Orthorhombic Ba4La4Sb3As from first principles

This crystal was modelled from BaLaSb (I4/mmm; itself a constructed crystal) by replacing 25% of the Sb by As in an ordered pattern.

How was it computed?
Structure relaxed by r2SCAN in a DFT program. Relaxed separately: the hybrid HSEsol, PBEsol and the machine-learned potential PET-OMat-S.

Computing times, on virtual CPUs of a shared AMD EPYC server
Method | k-points | One run
r2SCAN | 5×5×5 | 3.3 min on 1 CPU
PBEsol | 5×5×5 | 2 min on 1 CPU
r2SCAN+SOC | 5×5×5 | 2 min on 6 CPUs
HSEsol | 5×5×5 | 91 s on 12 CPUs
PET-OMat-S | n/a | under 1 s on 1 CPU
One run is the wall time to compute the 12-atom cell from scratch, at fixed geometry with those k-points, plus any analysis of its bands, orbitals and charges, which differs between methods.

HSEsol tends to make a metal's bands too wide and its moments too large, so a GGA is often nearer to measurement. HSEsol is HSE06's screened hybrid on PBEsol in place of PBE. The density of states is a broadened average over interpolated bands, and can be 20% or more from the value at the Fermi level itself.

What does the calculation predict?
Property | r2SCAN | HSEsol | PBEsol | PET-OMat-S
Formation energy (eV/atom) | −1.083 | n/a | −0.913 | −0.881
Volume per atom (Å³) | 37.45 | 36.04 | 35.37 | 37.74
Bulk modulus (GPa) | 35 | n/a | 35 | 30
Density of states within 0.4 eV of E_F (states/eV per atom) | 0.99 | 0.79 | 1.07 | n/a
Shear modulus (GPa) | 17 | n/a | 15 | 15
Debye temperature from elasticity (K) | 170 | n/a | 162 | 163

It has no band gap in r2SCAN. It has none in HSEsol either.

What is known of its stability?
At 0 K, PBEsol finds no imaginary vibration at the zone centre. Its r2SCAN energy of mixing from BaLaSb and BaLaAs in the I4/mmm structure is +7 meV/atom.

Where are the atoms?
Orthorhombic, Amm2 (No. 38), with a = 7.009 Å, b = 7.015 Å, c = 18.278 Å
As 2a (0, 0, 0.3801)
Sb 2b (1/2, 0, 0.8716), 2b (1/2, 0, 0.1256), 2a (0, 0, 0.6268)
Ba 2a (0, 0, 0.1860), 2b (1/2, 0, 0.6752), 2b (1/2, 0, 0.3247), 2a (0, 0, 0.8210)
La 8f (0.239, 0.251, 0.4973)